Relaxed point defects in Sr2AsClO4 (Pbcm)

Each is one defect in a periodic cell, named by the atoms that it adds and removes. Nearby atoms may have rearranged, and its site needn't be the most stable one. Unless it was free, the lattice is the bulk crystal's, which may come from another functional.

Cl in place of one As atom (As7Cl9O32Sr16, charge -3, atomic moments summing to 0.8 μB), relaxed in r2SCAN:
64
Lattice="6.5701 -7.4843 0 -6.5701 -7.4843 0 0 0 -11.4947" pbc="T T T"
As -0.828 -1.905 -11.482
O 1.848 -4.288 -11.181
O 4.681 -8.119 -11.121
O -1.774 -8.018 -11.137
Cl 0.783 -13.812 -10.917
O 2.181 -11.632 -10.887
O 0.219 -9.496 -10.144
O -0.134 -5.769 -10.12
O 0.16 -2.086 -10.107
O -0.666 -13.032 -9.826
Sr 0.897 -11.566 -8.797
Sr 5.629 -7.628 -8.675
Cl -3.23 -9.764 -8.596
Cl 3.394 -9.76 -8.572
Sr -0.82 -7.712 -8.646
Sr 0.92 -3.959 -8.63
Cl 3.006 -6.172 -8.488
Cl -3.194 -6.09 -8.541
O -0.108 -13.306 -7.119
O 0.196 -9.528 -7.131
O -0.152 -5.764 -7.11
O 0.204 -1.972 -7.095
O 1.958 -11.784 -6.159
O -1.808 -8.038 -6.061
O 1.849 -4.273 -6.084
O 4.709 -8.017 -6.023
As 0.925 -13.086 -5.793
As -0.811 -9.379 -5.764
Sr 2.476 -9.38 -5.783
Sr -4.1 -9.323 -5.663
Sr -2.42 -5.615 -5.743
As 0.863 -5.611 -5.75
Sr 4.158 -5.613 -5.692
As -0.812 -1.835 -5.735
O -1.871 -10.675 -5.484
O -4.625 -6.912 -5.442
O 1.877 -6.93 -5.413
O -1.812 -3.178 -5.445
O -0.095 -12.836 -4.475
O 0.219 -9.24 -4.416
O -0.187 -5.49 -4.409
O 0.19 -1.686 -4.365
Cl -3.318 -4.996 -2.953
Cl 2.708 -4.773 -3.005
Cl -3.08 -8.759 -2.928
Cl 3.369 -8.825 -2.91
Sr 0.87 -7.277 -2.869
Sr -0.781 -3.523 -2.853
Sr -1.009 -11.082 -2.844
Sr -5.806 -7.026 -2.621
O -0.912 -13.14 -1.909
O 0.211 -9.221 -1.375
O -0.185 -5.494 -1.359
O 0.2 -1.732 -1.334
O -4.434 -7.061 -0.551
O 1.854 -6.942 -0.362
O -1.819 -3.219 -0.399
O -1.867 -10.621 -0.346
Sr -4.069 -9.341 -0.052
Sr 4.264 -5.636 -0.1
As -0.801 -9.355 -0.008
Sr 2.485 -9.363 -0.011
Sr -2.584 -5.639 -0.031
As 0.853 -5.618 -0.007

Cl in place of one As atom (As7Cl9O32Sr16, charge -5, atomic moments summing to 0.7 μB), loosely relaxed in r2SCAN:
64
Lattice="6.5701 -7.4843 0 -6.5701 -7.4843 0 0 0 -11.4947" pbc="T T T"
Sr -2.74 -5.778 -11.465
As -0.826 -1.899 -11.481
Sr -4.023 -9.318 -11.403
Sr 4.254 -5.483 -11.438
O 4.697 -8.089 -11.166
O 1.835 -4.288 -11.122
O 2.097 -11.675 -10.913
O -2.017 -8.058 -10.631
O 0.248 -9.366 -10.266
O -0.162 -5.767 -10.135
O 0.155 -2.028 -10.088
O -1.059 -13.034 -9.54
Sr 0.618 -11.592 -8.992
Sr 5.523 -7.622 -8.668
Cl 3.513 -9.963 -8.561
Sr -0.747 -7.713 -8.643
Sr 0.836 -3.969 -8.641
Cl -3.234 -10.036 -8.479
Cl 2.645 -6.524 -8.41
Cl -3.346 -6.167 -8.438
O 0.22 -9.588 -7.172
O -0.201 -5.714 -7.055
O 0.215 -2.004 -7.088
O -0.077 -13.319 -7.043
O -1.776 -8.071 -6.127
O 1.868 -4.3 -6.05
O 4.726 -8.044 -6.025
O 1.96 -11.791 -5.948
Sr 2.482 -9.394 -5.857
As -0.789 -9.417 -5.808
Sr 4.173 -5.615 -5.754
As 0.921 -13.106 -5.694
Sr -4.085 -9.338 -5.728
Sr -2.429 -5.647 -5.707
As 0.856 -5.617 -5.719
As -0.799 -1.869 -5.729
O -1.833 -10.718 -5.525
O -1.81 -3.205 -5.452
O 1.852 -6.951 -5.386
O -4.625 -6.94 -5.361
O 0.245 -9.256 -4.47
O -0.137 -12.91 -4.386
O -0.167 -5.487 -4.361
O 0.214 -1.75 -4.369
Cl -2.997 -8.848 -3.113
Cl 3.482 -8.834 -2.977
Cl -3.249 -5.04 -2.95
Cl 2.942 -4.944 -3.028
Sr -0.865 -11.01 -2.763
Sr 0.953 -7.314 -2.845
Sr -0.818 -3.536 -2.811
Sr -5.62 -7.128 -2.533
O -0.752 -13.126 -1.704
O 0.444 -9.281 -1.523
O -0.121 -5.486 -1.389
O 0.191 -1.783 -1.347
O -4.306 -7.261 -0.689
Cl 0.692 -12.313 -0.575
O -1.813 -10.407 -0.449
O 1.91 -6.909 -0.34
O -1.798 -3.241 -0.349
As -0.815 -8.998 -0.138
Sr 2.458 -9.42 -0.013
As 0.857 -5.626 0.001

Sr in place of one O atom (As8Cl8O31Sr17, charge +2), relaxed in r2SCAN:
64
Lattice="6.5701 -7.4843 0 -6.5701 -7.4843 0 0 0 -11.4947" pbc="T T T"
As 0.905 -5.597 -11.455
Sr -4.14 -9.262 -11.38
Sr -2.342 -5.691 -11.431
Sr 4.204 -5.607 -11.396
As -0.87 -1.942 -11.429
Sr 2.513 -9.193 -11.303
O -1.714 -8.051 -11.203
O 4.75 -8.048 -11.122
O 1.935 -4.293 -11.134
O -0.114 -13.115 -10.212
O 0.229 -9.625 -10.165
O -0.113 -5.773 -10.096
O 0.156 -2.087 -10.079
Sr 0.799 -11.458 -8.559
Cl 3.37 -9.967 -8.644
Cl -3.137 -9.807 -8.586
Sr -0.856 -7.724 -8.602
Sr 5.846 -7.641 -8.641
Cl 3.242 -6.183 -8.599
Cl -3.417 -6.083 -8.619
Sr 0.949 -3.981 -8.585
O 0.169 -9.548 -7.056
O -0.157 -5.776 -7.108
O 0.208 -2.016 -7.096
O -0.13 -13.15 -7.005
O 4.757 -8.004 -6.106
Sr 2.526 -9.232 -5.978
O -1.794 -8.04 -5.959
O 1.878 -4.312 -6.031
Sr -4.134 -9.312 -5.76
Sr -2.411 -5.6 -5.799
Sr 4.094 -5.622 -5.789
As -0.829 -1.861 -5.752
O 1.887 -11.699 -5.686
As -0.84 -9.409 -5.689
As 0.846 -5.626 -5.738
As 0.858 -13.066 -5.626
O -1.924 -10.683 -5.384
O 1.829 -6.971 -5.413
O -4.705 -6.906 -5.377
O -1.875 -3.162 -5.437
O -0.17 -5.473 -4.382
O 0.151 -1.696 -4.369
O 0.171 -9.379 -4.296
O -0.133 -12.859 -4.242
Sr 1.492 -11.173 -3.041
Cl 3.328 -9.031 -2.853
Sr 0.792 -7.281 -2.853
Cl 3.19 -5.532 -2.851
Sr -0.752 -3.553 -2.876
Sr -1.558 -10.964 -2.822
Cl -3.473 -8.947 -2.828
Cl -2.99 -5.522 -2.834
Sr -5.87 -7.318 -2.707
O 0.009 -12.659 -1.459
O 0.223 -9.414 -1.403
O -0.119 -5.443 -1.316
O 0.145 -1.805 -1.293
O -1.949 -10.654 -0.313
O 1.88 -6.945 -0.296
O -4.737 -6.842 -0.338
O -1.955 -3.213 -0.258
As 1.044 -12.801 -0.011
As -0.801 -9.442 -0.017

Sr in place of one O atom (As8Cl8O31Sr17, charge +4), loosely relaxed in r2SCAN:
64
Lattice="6.5701 -7.4843 0 -6.5701 -7.4843 0 0 0 -11.4947" pbc="T T T"
Sr -3.978 -9.344 -11.389
Sr -2.415 -5.717 -11.365
As 0.757 -5.554 -11.424
Sr 2.509 -9.042 -11.314
Sr 3.905 -5.385 -11.255
O -1.643 -8.075 -11.219
O 1.753 -4.222 -11.069
O 0.318 -9.677 -10.2
O -0.207 -13.069 -10.076
O -0.25 -5.731 -10.065
O 0.24 -1.909 -10.065
Cl 3.47 -9.972 -8.717
Cl -3.041 -10.002 -8.641
Sr -0.869 -7.743 -8.576
Cl 3.158 -6.383 -8.614
Cl -3.5 -6.134 -8.62
Sr 0.856 -11.431 -8.516
Sr 0.873 -3.973 -8.548
Sr 5.845 -7.644 -8.415
O 0.191 -9.543 -7.06
O -0.185 -5.796 -7.108
O 0.198 -2.049 -7.09
O -0.165 -13.1 -6.976
O 1.855 -4.329 -6.067
Sr 2.542 -9.185 -6.022
O -1.814 -8.062 -6.018
O 4.813 -8.009 -6.05
Sr -4.099 -9.351 -5.814
Sr -2.424 -5.633 -5.786
Sr 4.048 -5.619 -5.751
O 1.903 -11.679 -5.699
As -0.842 -9.411 -5.708
As 0.822 -5.637 -5.744
As -0.819 -1.914 -5.73
As 0.847 -13.02 -5.618
O -1.912 -10.698 -5.404
O 1.818 -6.963 -5.382
O -4.766 -6.905 -5.363
O -1.9 -3.177 -5.419
O -0.206 -5.482 -4.393
O 0.211 -1.795 -4.382
O 0.159 -9.364 -4.311
O -0.095 -12.798 -4.198
Sr 1.546 -11.059 -3.097
Sr -5.739 -7.404 -2.978
Sr -1.567 -10.993 -2.873
Sr 0.748 -7.27 -2.875
Sr -0.756 -3.585 -2.917
Cl 3.348 -8.954 -2.845
Cl -3.254 -8.798 -2.843
Cl 2.988 -5.32 -2.779
Cl -3.062 -5.495 -2.721
O -0.074 -12.889 -1.41
O 0.327 -9.459 -1.401
O 0.437 -1.931 -1.371
O -0.262 -5.418 -1.278
O -1.866 -10.675 -0.358
O 1.81 -6.847 -0.249
O -1.926 -2.827 -0.236
O -4.77 -6.956 -0.146
As 0.273 -13.778 -0.024
As -0.721 -9.463 -0.037
O 5.508 -7.576 -0.042
As -0.582 -1.851 -0.035

Sr in place of one O atom (As8Cl8O31Sr17, charge -2), loosely relaxed in r2SCAN:
64
Lattice="6.5701 -7.4843 0 -6.5701 -7.4843 0 0 0 -11.4947" pbc="T T T"
As -0.773 -9.434 -11.468
As 0.928 -5.615 -11.49
As 0.992 -12.813 -11.391
Sr -4.101 -9.259 -11.41
Sr 2.658 -9.244 -11.282
O -1.728 -8.055 -11.206
O 1.952 -4.307 -11.153
As -0.733 -2.203 -11.13
O 4.862 -8.192 -10.961
O -0.193 -13.149 -10.118
O 0.221 -9.588 -10.089
O -0.082 -5.78 -10.121
O 0.531 -1.814 -9.911
Cl -3.47 -6.04 -8.785
Cl -2.964 -10.106 -8.7
Sr -0.94 -7.721 -8.619
Sr 5.819 -7.649 -8.61
Cl 3.191 -6.218 -8.613
Sr 0.979 -3.944 -8.632
Cl 3.301 -10.008 -8.536
Sr 0.606 -11.321 -8.384
O -0.163 -5.742 -7.124
O -0.287 -13.162 -6.98
O 0.108 -9.311 -6.977
O 0.097 -2.108 -7.041
O -2.203 -7.986 -6.498
O 4.71 -8.001 -6.069
O 1.893 -4.294 -6.125
O 1.855 -11.812 -6.003
Sr -2.486 -5.602 -5.973
Sr -4.142 -9.345 -5.783
Sr 2.353 -9.293 -5.778
As 0.799 -13.099 -5.66
As 0.838 -5.577 -5.75
Sr 4.089 -5.536 -5.713
As -0.919 -1.877 -5.688
As -0.957 -8.912 -5.583
O -4.82 -6.987 -5.508
O -1.867 -10.453 -5.366
O 1.859 -6.89 -5.411
O -1.981 -3.164 -5.343
O -0.154 -5.393 -4.395
O 0.099 -1.738 -4.329
O -0.111 -12.897 -4.231
O 0.89 -9.687 -3.926
Cl -2.932 -5.952 -3.124
Sr -1.185 -10.804 -2.997
Cl 3.746 -8.485 -2.882
Sr 0.938 -7.411 -2.949
Cl 3.155 -5.156 -2.872
Cl -3.55 -9.105 -2.827
Sr -0.948 -3.512 -2.733
Sr 1.935 -11.226 -2.575
Sr -6.001 -7.417 -2.599
O -0.031 -12.73 -1.375
O 0.308 -9.351 -1.291
O -0.115 -5.462 -1.334
O -2.901 -3.526 -1.06
O 0.166 -1.895 -1.138
O -1.865 -10.674 -0.331
O 1.931 -6.941 -0.338
O -4.716 -6.806 -0.334
Sr -2.381 -5.616 -0.062
Sr 4.256 -5.675 -0.002

Sr in place of one O atom (As8Cl8O31Sr17, charge -4), loosely relaxed in r2SCAN:
64
Lattice="6.5701 -7.4843 0 -6.5701 -7.4843 0 0 0 -11.4947" pbc="T T T"
As -0.929 -1.831 -11.48
As -0.93 -9.75 -11.311
As 0.579 -5.733 -11.33
O 1.948 -11.795 -11.227
O 4.603 -8.004 -11.152
O -1.859 -8.214 -11.072
O 1.62 -4.307 -11.093
O 0.148 -1.887 -10.161
O -0.076 -13.213 -10.103
O 0.832 -9.12 -10.032
Sr 2.161 -7.664 -8.782
Sr 1.016 -11.114 -8.604
Cl 3.924 -10 -8.602
Cl -3.565 -9.541 -8.606
Sr -1 -7.932 -8.595
Sr 5.928 -7.582 -8.594
O 0.507 -6.125 -8.632
Cl -3.261 -5.925 -8.608
Cl 3.869 -5.361 -8.592
Sr 0.778 -3.875 -8.601
O 0.928 -9.029 -7.296
O -0.081 -13.18 -7.118
O 0.163 -1.891 -7.044
O -1.877 -8.198 -6.135
O 4.643 -7.981 -6.054
O 1.61 -4.342 -6.105
O 1.931 -11.774 -5.968
As -0.931 -9.722 -5.926
As 0.582 -5.782 -5.869
As 0.834 -13.035 -5.71
Sr -4.18 -9.39 -5.66
As -0.917 -1.829 -5.728
Sr -2.465 -5.799 -5.592
Sr 3.913 -5.514 -5.607
Sr 2.34 -9.343 -5.501
O -1.866 -3.2 -5.438
O -4.773 -6.911 -5.342
O 1.852 -6.87 -5.291
O -2.259 -10.663 -5.044
O 0.042 -9.337 -4.464
O -0.237 -12.89 -4.389
O -0.284 -5.524 -4.282
O 0.075 -1.671 -4.341
Sr -1.108 -10.884 -2.874
Cl 3.533 -8.696 -2.873
Cl -3.295 -8.484 -2.879
Sr 0.714 -7.31 -2.89
Sr -5.859 -7.208 -2.861
Sr -0.816 -3.612 -2.859
Cl 3.034 -5.195 -2.844
Cl -3.502 -4.914 -2.85
O -0.206 -5.526 -1.463
O 0.064 -1.655 -1.37
O -0.224 -12.887 -1.33
O 0.037 -9.343 -1.294
O -2.289 -10.643 -0.747
O -4.756 -6.915 -0.392
Sr 2.325 -9.398 -0.312
O -1.856 -3.217 -0.294
O 1.877 -6.876 -0.236
Sr -4.177 -9.383 -0.064
Sr -2.445 -5.818 -0.135
Sr 3.937 -5.476 -0.093
As 0.846 -13.048 -0.01

Sr in place of one O atom (As8Cl8O31Sr17, charge +3, atomic moments summing to 0.7 μB), loosely relaxed in r2SCAN:
64
Lattice="6.5701 -7.4843 0 -6.5701 -7.4843 0 0 0 -11.4947" pbc="T T T"
As -0.902 -1.905 -11.476
Sr -4.181 -9.347 -11.408
Sr -2.483 -5.676 -11.372
As 0.789 -5.688 -11.414
Sr 3.987 -5.519 -11.367
O 1.821 -11.804 -11.302
Sr 2.334 -9.366 -11.324
O -1.861 -8.083 -11.248
O 1.775 -4.336 -11.09
O -0.276 -13.304 -10.243
O 0.084 -9.613 -10.15
O -0.226 -5.849 -10.057
O 0.079 -1.98 -10.08
Sr 0.83 -11.486 -8.662
Cl 3.4 -9.871 -8.688
Cl -3.234 -9.877 -8.62
Sr -0.95 -7.797 -8.571
Cl 3.286 -6.25 -8.617
Cl -3.532 -6.164 -8.571
Sr 0.862 -4.047 -8.565
Sr 5.901 -7.671 -8.417
O 0.16 -9.645 -7.07
O -0.195 -5.848 -7.1
O 0.167 -2.124 -7.068
O -0.152 -13.107 -7.016
O 1.852 -4.388 -6.052
Sr 2.5 -9.289 -5.973
O -1.806 -8.123 -5.989
O 4.785 -8.062 -6.038
Sr -4.145 -9.396 -5.781
Sr -2.445 -5.691 -5.767
Sr 4.055 -5.672 -5.769
O 1.913 -11.748 -5.656
As -0.852 -9.494 -5.707
As 0.817 -5.695 -5.737
As -0.854 -1.968 -5.712
As 0.83 -13.063 -5.631
O -1.958 -10.749 -5.403
O -4.818 -6.973 -5.384
O 1.806 -7.032 -5.397
O -1.932 -3.236 -5.401
O -0.201 -5.534 -4.383
O 0.158 -1.849 -4.352
O 0.148 -9.46 -4.304
O -0.16 -12.862 -4.243
Sr 1.48 -11.221 -2.974
Sr -1.592 -11.011 -2.87
Cl -3.484 -8.994 -2.852
Sr -5.864 -7.414 -2.892
Sr 0.716 -7.341 -2.866
Sr -0.789 -3.66 -2.87
Cl 3.3 -9.048 -2.792
Cl -3.051 -5.603 -2.813
Cl 3.074 -5.521 -2.808
O -0.14 -12.832 -1.483
O 0.136 -9.447 -1.399
O -0.214 -5.535 -1.283
O 0.142 -1.845 -1.33
O -4.813 -6.977 -0.372
O -2.012 -10.706 -0.335
O 1.836 -6.999 -0.221
O -1.979 -3.192 -0.247
As 0.784 -13.118 -0.074
As -0.909 -9.449 -0.028

Sr in place of one O atom (As8Cl8O31Sr17, charge -3, atomic moments summing to 0.7 μB), loosely relaxed in r2SCAN:
64
Lattice="6.5701 -7.4843 0 -6.5701 -7.4843 0 0 0 -11.4947" pbc="T T T"
As 0.845 -13.047 -11.481
As -0.909 -1.832 -11.492
As -0.838 -9.547 -11.364
As 0.582 -5.66 -11.323
O 1.938 -11.779 -11.214
O 4.606 -8.011 -11.186
O -1.813 -8.113 -11.068
O 1.711 -4.298 -11.112
O 0.564 -9.273 -10.155
O 0.148 -1.906 -10.161
O -0.114 -13.167 -10.094
Sr 2.104 -7.663 -9.023
Cl 3.863 -9.995 -8.729
O 0.468 -6.142 -8.742
Cl -3.51 -9.584 -8.6
Sr 5.913 -7.592 -8.584
Cl -3.297 -5.937 -8.57
Cl 3.824 -5.431 -8.555
Sr 0.802 -3.893 -8.593
Sr 1.037 -11.202 -8.525
Sr -1.041 -7.91 -8.459
O 0.997 -9.026 -7.471
O -0.093 -13.189 -7.097
O 0.15 -1.917 -7.058
O -1.921 -8.186 -6.054
O 4.637 -7.988 -6.09
O 1.621 -4.354 -6.115
O 1.896 -11.766 -5.962
As -0.988 -9.72 -5.868
As 0.585 -5.782 -5.873
As 0.821 -13.045 -5.685
As -0.931 -1.836 -5.742
Sr -4.208 -9.402 -5.64
Sr 2.318 -9.31 -5.588
Sr -2.494 -5.762 -5.572
Sr 3.907 -5.549 -5.582
O -1.893 -3.199 -5.462
O -4.774 -6.909 -5.311
O 1.836 -6.871 -5.259
O -2.262 -10.682 -5.015
O 0.043 -9.343 -4.458
O -0.249 -12.896 -4.365
O 0.058 -1.668 -4.354
O -0.293 -5.499 -4.319
Sr -1.069 -10.904 -2.856
Cl 3.506 -8.7 -2.908
Sr 0.736 -7.275 -2.932
Sr -0.801 -3.601 -2.871
Cl -3.309 -8.588 -2.82
Sr -5.835 -7.217 -2.847
Cl 3.063 -5.167 -2.789
Cl -3.49 -4.936 -2.822
O -0.121 -5.507 -1.493
O 0.084 -9.248 -1.353
O 0.097 -1.659 -1.366
O -0.201 -12.894 -1.325
O -2.143 -10.638 -0.601
Sr 2.396 -9.446 -0.369
O -4.745 -6.916 -0.318
O -1.853 -3.203 -0.341
O 1.844 -6.918 -0.074
Sr -2.439 -5.742 -0.099
Sr 3.968 -5.505 -0.06
Sr -4.161 -9.39 -0.032

Sr in place of one Cl atom (As8Cl7O32Sr17, charge +1), loosely relaxed in r2SCAN:
64
Lattice="6.5701 -7.4843 0 -6.5701 -7.4843 0 0 0 -11.4947" pbc="T T T"
O -4.629 -6.986 -11.484
As -0.787 -1.79 -11.484
As 0.875 -13.139 -11.413
Sr -2.415 -5.574 -11.415
O -1.855 -8.039 -11.206
O 4.673 -8.015 -11.179
O 1.855 -4.248 -11.203
O 1.833 -11.769 -11.139
O 0.222 -9.434 -10.157
O -0.149 -5.729 -10.151
O 0.223 -1.81 -10.087
O -0.115 -13.342 -10.022
Sr 0.781 -11.313 -8.628
Cl 3.295 -9.891 -8.629
Cl -3.234 -9.76 -8.628
Sr 5.138 -7.763 -8.628
Sr -0.798 -7.625 -8.627
Sr -4.88 -7.407 -8.638
Cl 3.108 -5.857 -8.627
Sr 0.79 -3.914 -8.628
O -0.103 -13.357 -7.243
O 0.222 -1.807 -7.173
O 0.219 -9.435 -7.097
O -0.145 -5.732 -7.103
O 1.832 -11.771 -6.13
O 4.672 -8.017 -6.078
O 1.855 -4.248 -6.053
O -1.853 -8.039 -6.043
As 0.874 -13.141 -5.845
Sr -2.416 -5.577 -5.834
As -0.79 -1.795 -5.775
Sr 2.483 -9.369 -5.698
As -0.79 -9.322 -5.727
O -4.63 -6.984 -5.733
As 0.862 -5.592 -5.734
Sr 4.115 -5.596 -5.702
Sr -4.02 -9.438 -5.58
O -1.756 -3.161 -5.49
O -1.763 -10.692 -5.42
O 1.905 -6.898 -5.419
O -0.118 -13.061 -4.456
O 0.236 -9.201 -4.365
O -0.161 -5.456 -4.376
O 0.219 -1.659 -4.404
Sr -0.731 -11.041 -2.88
Cl -3.094 -8.802 -2.881
Cl 3.448 -8.845 -2.882
Sr -5.632 -7.262 -2.891
Sr 0.927 -7.237 -2.879
Cl -3.451 -5.107 -2.879
Cl 3.26 -5.042 -2.879
Sr -0.9 -3.515 -2.879
O 0.236 -9.199 -1.393
O -0.162 -5.457 -1.384
O 0.221 -1.65 -1.36
O -0.108 -13.07 -1.313
O -1.761 -10.692 -0.342
O 1.904 -6.898 -0.342
O -1.751 -3.157 -0.276
Sr -4.02 -9.438 -0.185
Sr 2.484 -9.367 -0.064
Sr 4.116 -5.595 -0.056
As -0.79 -9.322 -0.031
As 0.861 -5.592 -0.026

Sr in place of one Cl atom (As8Cl7O32Sr17, charge +3), loosely relaxed in r2SCAN:
64
Lattice="6.5701 -7.4843 0 -6.5701 -7.4843 0 0 0 -11.4947" pbc="T T T"
As -0.805 -1.787 -11.459
As 0.903 -13.179 -11.317
O -4.566 -7.005 -11.256
O -1.828 -8.008 -11.214
O 4.636 -8.031 -11.166
O 1.829 -4.232 -11.17
O 1.881 -11.833 -11.003
O 0.233 -9.421 -10.173
O -0.21 -5.704 -10.157
O -0.146 -13.385 -9.977
O 0.179 -1.786 -10.043
Sr 0.583 -11.286 -8.627
Cl 3.28 -10.12 -8.629
Cl -3.177 -9.568 -8.629
Sr 4.907 -7.815 -8.627
Sr -0.627 -7.644 -8.629
Sr -5.079 -7.524 -8.626
Cl 3.124 -5.736 -8.628
Sr 0.8 -3.89 -8.628
O -0.144 -13.386 -7.277
O 0.177 -1.788 -7.213
O 0.231 -9.42 -7.085
O -0.211 -5.705 -7.101
O 1.878 -11.831 -6.251
O 4.635 -8.031 -6.091
O 1.829 -4.233 -6.088
O -1.83 -8.008 -6.043
O -4.568 -7.004 -5.98
As 0.901 -13.178 -5.934
As 0.846 -5.577 -5.758
As -0.807 -1.789 -5.797
Sr 2.479 -9.408 -5.683
As -0.786 -9.301 -5.718
Sr 4.113 -5.597 -5.698
Sr -4.007 -9.449 -5.572
Sr -2.376 -5.603 -5.594
O 1.879 -6.896 -5.483
O -1.735 -3.172 -5.495
O -1.745 -10.678 -5.429
O -0.026 -13.091 -4.514
O 0.225 -1.615 -4.452
O 0.24 -9.183 -4.365
O -0.131 -5.44 -4.366
Sr -0.69 -11.044 -2.881
Cl 3.47 -8.867 -2.881
Cl -3.118 -8.715 -2.88
Sr -5.708 -7.275 -2.884
Sr 0.982 -7.226 -2.882
Cl -3.48 -5.061 -2.879
Cl 3.306 -5.051 -2.88
Sr -0.814 -3.458 -2.881
O 0.242 -9.182 -1.399
O -0.13 -5.441 -1.398
O 0.227 -1.613 -1.309
O -0.019 -13.095 -1.245
O -1.742 -10.677 -0.338
O 1.88 -6.896 -0.277
O -1.732 -3.171 -0.269
Sr -4.005 -9.449 -0.191
Sr -2.374 -5.602 -0.164
Sr 2.48 -9.409 -0.08
Sr 4.114 -5.595 -0.063
As -0.783 -9.3 -0.046
As 0.848 -5.577 -0.006

Sr in place of one Cl atom (As8Cl7O32Sr17, charge -1), loosely relaxed in r2SCAN:
64
Lattice="6.5701 -7.4843 0 -6.5701 -7.4843 0 0 0 -11.4947" pbc="T T T"
Sr -2.412 -5.565 -11.352
O 1.923 -4.237 -11.264
O -1.857 -8.02 -11.171
O 4.662 -8.034 -11.195
O -0.141 -13.288 -10.191
O 0.256 -9.491 -10.19
O -0.048 -5.801 -10.232
O 0.213 -1.818 -10.118
O -3.912 -5.22 -9.548
Sr -4.826 -7.173 -9.077
Cl -3.259 -9.535 -8.66
Cl 3.257 -5.712 -8.66
Sr 0.871 -11.381 -8.633
Cl 3.071 -9.473 -8.583
Sr 5.223 -7.692 -8.621
Sr -0.665 -7.493 -8.491
Sr 0.604 -3.973 -8.521
O -1.032 -5.354 -7.642
O 0.064 -13.462 -7.32
O 0.201 -9.478 -7.069
O 0.154 -1.867 -7.146
O 1.757 -4.437 -6.164
O 1.853 -11.802 -6.129
O -1.888 -8.046 -6.078
O 4.702 -7.958 -6.071
As 0.921 -13.193 -5.856
As 0.87 -5.982 -5.941
Sr -2.356 -5.525 -5.781
Sr -4.121 -9.535 -5.695
As -0.844 -9.33 -5.737
As -0.83 -1.778 -5.749
Sr 2.457 -9.328 -5.639
O -4.589 -7.002 -5.586
Sr 4.035 -5.583 -5.649
O -1.825 -10.691 -5.442
O -1.855 -3.075 -5.383
O 2.141 -6.937 -5.065
O -0.136 -13.047 -4.529
O -0.153 -5.577 -4.521
O 0.163 -9.199 -4.365
O 0.212 -1.658 -4.403
Sr -0.809 -3.604 -2.977
Sr -0.765 -11.057 -2.875
Cl -3.134 -8.825 -2.939
Sr 0.951 -7.198 -2.935
Cl 3.437 -8.944 -2.799
Sr -5.644 -7.239 -2.84
Cl -3.411 -5.077 -2.798
Cl 3.221 -4.916 -2.829
O -0.219 -13.084 -1.431
O 0.212 -9.157 -1.381
O -0.081 -5.419 -1.433
O 0.172 -1.742 -1.389
O -1.788 -10.643 -0.355
O 1.98 -6.895 -0.404
Sr -4.054 -9.42 -0.233
O -4.743 -6.944 -0.219
O -1.807 -3.174 -0.208
As 0.946 -12.872 -0.07
As 0.947 -5.579 -0.085
Sr 4.23 -5.592 -0.072
As -0.802 -9.302 -0.015
Sr 2.48 -9.306 -0.04
As -0.812 -1.816 0

Sr in place of one Cl atom (As8Cl7O32Sr17, charge -3), loosely relaxed in r2SCAN:
64
Lattice="6.5701 -7.4843 0 -6.5701 -7.4843 0 0 0 -11.4947" pbc="T T T"
Sr -2.448 -5.663 -11.478
Sr -4.039 -9.169 -11.307
As -0.886 -2.197 -11.336
O 4.734 -8.17 -11.163
O 1.915 -4.206 -11.214
O 1.875 -11.843 -11.107
O 0.2 -9.387 -10.306
O -0.106 -5.672 -10.174
O -0.127 -13.336 -10.142
O -2.646 -7.375 -9.865
O 0.994 -1.348 -9.508
Sr 0.8 -11.434 -8.688
Sr 5.536 -7.802 -8.728
Sr -0.636 -7.674 -8.736
Cl 3.124 -6.029 -8.683
Sr 0.934 -3.697 -8.714
Cl 3.143 -9.574 -8.649
Cl -2.924 -10.136 -8.231
Sr -4.266 -7.327 -8.231
O -3.989 -5.065 -7.553
O -0.182 -13.309 -7.114
O 0.17 -9.595 -7.064
O -0.196 -5.674 -7.14
O 0.12 -2.067 -7.004
O 4.606 -8.09 -6.07
O -1.893 -8.041 -6.104
O 1.875 -4.301 -6.024
Sr 2.406 -9.381 -5.795
Sr -2.51 -5.585 -5.792
As 0.824 -5.604 -5.78
Sr 4.186 -5.645 -5.797
As 0.896 -12.962 -5.724
As -0.885 -9.361 -5.745
As -0.929 -1.888 -5.69
O -4.773 -7.034 -5.549
O 1.818 -6.963 -5.529
Sr -4.158 -9.468 -5.45
O -1.971 -3.194 -5.37
O -1.869 -10.667 -5.291
O -0.324 -13.215 -4.384
O 0.16 -9.162 -4.414
O -0.164 -5.477 -4.395
O 0.074 -1.774 -4.313
Cl 3.396 -8.742 -3.021
Cl -3.476 -5.144 -2.975
Sr -0.837 -11.079 -2.875
Sr 0.895 -7.281 -2.882
Cl 3.148 -5.096 -2.909
Cl -3.177 -8.798 -2.822
Sr -5.839 -7.345 -2.835
Sr -0.995 -3.51 -2.797
O 0.388 -9.379 -1.536
O -0.144 -5.443 -1.39
O -0.22 -12.95 -1.349
O 0.141 -1.846 -1.255
O -2.127 -3.233 -0.636
O -4.699 -6.887 -0.53
O -1.761 -10.609 -0.376
O 1.906 -6.857 -0.374
As -0.823 -9.114 -0.237
Sr 2.458 -9.365 -0.091
As 0.848 -13.123 -0.032
Sr 4.156 -5.598 -0.01
As 0.9 -5.527 -0.04
